Relaxed structures: Pnma MoO3(100) on Fm-3m SrS(100)

5 cells of MoO3(100) on 4 of SrS(100), with [012] along [011]; the film is strained by +3.4% and −2.3% in the plane and −1.3% along its normal. The learned potential PET-MAD placed the film on the substrate, for up to three pairs of terminations. DFT then relaxed up to 6 Å on each side of the interface, with the rest of the substrate held and the rest of the film rigid, and the same atoms of each slab alone.

The strained slab of Pnma MoO3(100) alone (30 Mo and 90 O atoms), relaxed in r2SCAN+rVV10:
120
Lattice="8.5205 0 0 0 8.5205 0 0 0 33.6" pbc="T T F"
O 4.42 1.609 7.062
O 7.827 3.312 7.062
O 2.716 5.016 7.063
O 6.123 6.721 7.062
O 1.012 8.425 7.063
Mo 4.521 1.669 8.723
Mo 7.929 3.373 8.723
Mo 2.817 5.077 8.723
Mo 6.225 6.782 8.723
Mo 1.113 8.486 8.723
O 2.713 0.669 8.982
O 6.122 2.372 8.981
O 1.009 4.077 8.982
O 4.418 5.78 8.982
O 7.825 7.487 8.983
O 0.101 1.517 9.198
O 3.51 3.222 9.198
O 6.917 4.925 9.197
O 1.806 6.63 9.198
O 5.215 8.335 9.198
O 4.351 1.509 11.085
O 7.76 3.214 11.086
O 2.648 4.918 11.085
O 6.055 6.622 11.085
O 0.943 8.326 11.085
O 6.87 0.617 11.296
O 1.758 2.321 11.297
O 5.165 4.026 11.296
O 0.053 5.73 11.297
O 3.462 7.434 11.297
Mo 8.388 1.478 11.559
Mo 3.276 3.182 11.559
Mo 6.684 4.886 11.559
Mo 1.571 6.59 11.559
Mo 4.98 8.294 11.559
O 8.5 1.519 13.224
O 3.387 3.223 13.224
O 6.796 4.927 13.224
O 1.683 6.631 13.224
O 5.091 8.335 13.224
O 2.535 0.667 13.784
O 5.944 2.371 13.784
O 0.831 4.075 13.784
O 4.239 5.779 13.784
O 7.648 7.483 13.784
Mo 2.432 0.61 15.452
Mo 5.84 2.314 15.452
Mo 0.728 4.019 15.452
Mo 4.136 5.723 15.452
Mo 7.544 7.427 15.452
O 4.246 1.62 15.71
O 7.654 3.324 15.71
O 2.542 5.028 15.71
O 5.95 6.732 15.71
O 0.838 8.437 15.71
O 6.86 0.756 15.928
O 1.747 2.46 15.928
O 5.155 4.164 15.928
O 0.043 5.868 15.928
O 3.451 7.572 15.928
O 2.631 0.76 17.794
O 6.04 2.465 17.794
O 0.927 4.169 17.794
O 4.335 5.873 17.794
O 7.744 7.577 17.794
O 0.133 1.607 18.014
O 3.541 3.312 18.014
O 6.949 5.016 18.014
O 1.837 6.72 18.014
O 5.245 8.424 18.014
Mo 7.066 0.897 18.271
Mo 1.954 2.601 18.271
Mo 5.362 4.305 18.271
Mo 0.25 6.009 18.271
Mo 3.658 7.713 18.271
O 6.964 0.834 19.939
O 1.852 2.538 19.939
O 5.26 4.243 19.939
O 0.148 5.947 19.939
O 3.556 7.651 19.939
O 4.409 1.688 20.505
O 7.817 3.392 20.505
O 2.705 5.096 20.505
O 6.113 6.8 20.505
O 1.001 8.504 20.505
Mo 1.097 0.038 22.172
Mo 4.506 1.742 22.172
Mo 7.914 3.446 22.172
Mo 2.802 5.15 22.172
Mo 6.21 6.854 22.172
O 2.663 0.804 22.435
O 6.071 2.509 22.435
O 0.959 4.213 22.435
O 4.367 5.917 22.435
O 7.775 7.621 22.435
O 0.066 1.639 22.639
O 3.475 3.343 22.639
O 6.883 5.047 22.639
O 1.77 6.751 22.639
O 5.179 8.455 22.639
O 4.323 1.639 24.537
O 7.731 3.343 24.537
O 2.619 5.047 24.537
O 6.027 6.751 24.537
O 0.915 8.455 24.537
O 6.828 0.773 24.758
O 1.716 2.477 24.758
O 5.124 4.181 24.758
O 0.012 5.885 24.758
O 3.42 7.589 24.758
Mo 8.413 1.513 25.015
Mo 3.3 3.217 25.015
Mo 6.709 4.922 25.015
Mo 1.596 6.626 25.015
Mo 5.005 8.33 25.015
O 0.001 1.572 26.675
O 3.409 3.277 26.675
O 6.817 4.981 26.675
O 1.705 6.685 26.675
O 5.113 8.389 26.675
